Relaxed crystal structures

ScPdSn (P-62c), relaxed in r2SCAN:
{"group": "P-62c", "cell": {"a": 7.502, "c": 7.167}, "sites": [["Sc", "6h", 0.0146, 0.4, 0.25], ["Pd", "2b", 0, 0, 0.25], ["Pd", "4f", "1/3", "2/3", 0.5327], ["Sn", "6g", 0.7241, 0, 0]]}

ScCoSn (P63/mmc), relaxed in r2SCAN:
{"group": "P6_3/mmc", "cell": {"a": 4.47, "c": 6.164}, "sites": [["Sc", "2a", 0, 0, 0], ["Co", "2c", "1/3", "2/3", 0.25], ["Sn", "2d", "1/3", "2/3", 0.75]]}

Sc2HfSnB (P4/mmm), relaxed in r2SCAN:
{"group": "P4/mmm", "cell": {"a": 4.613, "c": 4.605}, "sites": [["Sn", "1a", 0, 0, 0], ["B", "1d", 0.5, 0.5, 0.5], ["Hf", "1c", 0.5, 0.5, 0], ["Sc", "2e", 0, 0.5, 0.5]]}

ScNbSnB2 (P3m1), relaxed in r2SCAN:
{"group": "P3m1", "cell": {"a": 3.168, "c": 8.111}, "sites": [["B", "1b", "1/3", "2/3", 0], ["B", "1c", "2/3", "1/3", -0.0023], ["Nb", "1a", 0, 0, 0.196], ["Sn", "1b", "1/3", "2/3", 0.4869], ["Sc", "1a", 0, 0, 0.7932]]}

Sc2SnB2 (P-6m2), relaxed in r2SCAN:
{"group": "P-6m2", "cell": {"a": 3.224, "c": 8.339}, "sites": [["B", "1c", "1/3", "2/3", 0], ["B", "1e", "2/3", "1/3", 0], ["Sc", "2g", 0, 0, 0.202], ["Sn", "1d", "1/3", "2/3", 0.5]]}

Sc2TaSn2B4 (P-6m2), relaxed in r2SCAN:
{"group": "P-6m2", "cell": {"a": 3.153, "c": 14.672}, "sites": [["Ta", "1a", 0, 0, 0], ["B", "2h", "1/3", "2/3", 0.113], ["B", "2i", "2/3", "1/3", 0.1137], ["Sc", "2g", 0, 0, 0.2272], ["Sn", "2h", "1/3", "2/3", 0.3978]]}

ScNbSnB2 (Amm2), relaxed in r2SCAN:
{"group": "Amm2", "cell": {"a": 3.304, "b": 3.09, "c": 14.44}, "sites": [["Sn", "2a", 0, 0, 0], ["Nb", "2b", 0.5, 0, 0.6449], ["Sc", "2b", 0.5, 0, 0.3348], ["B", "2a", 0, 0, 0.2097], ["B", "2a", 0, 0, 0.7565]]}

ScZr2Sn (Cmcm), relaxed in r2SCAN:
{"group": "Cmcm", "cell": {"a": 6.219, "b": 11.169, "c": 5.153}, "sites": [["Sn", "4c", 0, 0.1687, 0.25], ["Sc", "4c", 0, 0.6762, 0.25], ["Zr", "8g", 0.2498, 0.9225, 0.25]]}

Sc2SnB2 (R-3m), relaxed in r2SCAN:
{"group": "R-3m", "cell": {"a": 3.225, "c": 25.066}, "sites": [["Sn", "3a", 0, 0, 0], ["Sc", "6c", 0, 0, 0.4328], ["B", "6c", 0, 0, 0.1676]]}
